Relaxed crystal structures

TmRu3B2 (P6/mmm), relaxed in PBE:
{"group": "P6/mmm", "cell": {"a": 5.481, "c": 3.017}, "sites": [["Tm", "1a", 0, 0, 0], ["Ru", "3g", 0.5, 0, 0.5], ["B", "2c", "1/3", "2/3", 0]]}

TmIr3B2 (P6/mmm), relaxed in PBE:
{"group": "P6/mmm", "cell": {"a": 5.437, "c": 3.144}, "sites": [["Tm", "1a", 0, 0, 0], ["Ir", "3g", 0.5, 0, 0.5], ["B", "2c", "1/3", "2/3", 0]]}

LuIr3B2 (P6/mmm), relaxed in PBE:
{"group": "P6/mmm", "cell": {"a": 5.435, "c": 3.14}, "sites": [["Lu", "1a", 0, 0, 0], ["Ir", "3g", 0.5, 0, 0.5], ["B", "2c", "1/3", "2/3", 0]]}

HfIr3B2 (P6/mmm), relaxed in PBE:
{"group": "P6/mmm", "cell": {"a": 5.412, "c": 3.085}, "sites": [["Hf", "1a", 0, 0, 0], ["Ir", "3g", 0.5, 0, 0.5], ["B", "2c", "1/3", "2/3", 0]]}

YbIr3B2 (P6/mmm), relaxed in PBE:
{"group": "P6/mmm", "cell": {"a": 5.62, "c": 2.953}, "sites": [["Yb", "1a", 0, 0, 0], ["Ir", "3g", 0.5, 0, 0.5], ["B", "2c", "1/3", "2/3", 0]]}

CaIr3B2 (P6/mmm), relaxed in PBE:
{"group": "P6/mmm", "cell": {"a": 5.641, "c": 2.935}, "sites": [["Ca", "1a", 0, 0, 0], ["Ir", "3g", 0.5, 0, 0.5], ["B", "2c", "1/3", "2/3", 0]]}

LuPt3B2 (P6/mmm), relaxed in PBE:
{"group": "P6/mmm", "cell": {"a": 5.412, "c": 3.33}, "sites": [["Lu", "1a", 0, 0, 0], ["Pt", "3g", 0.5, 0, 0.5], ["B", "2c", "1/3", "2/3", 0]]}
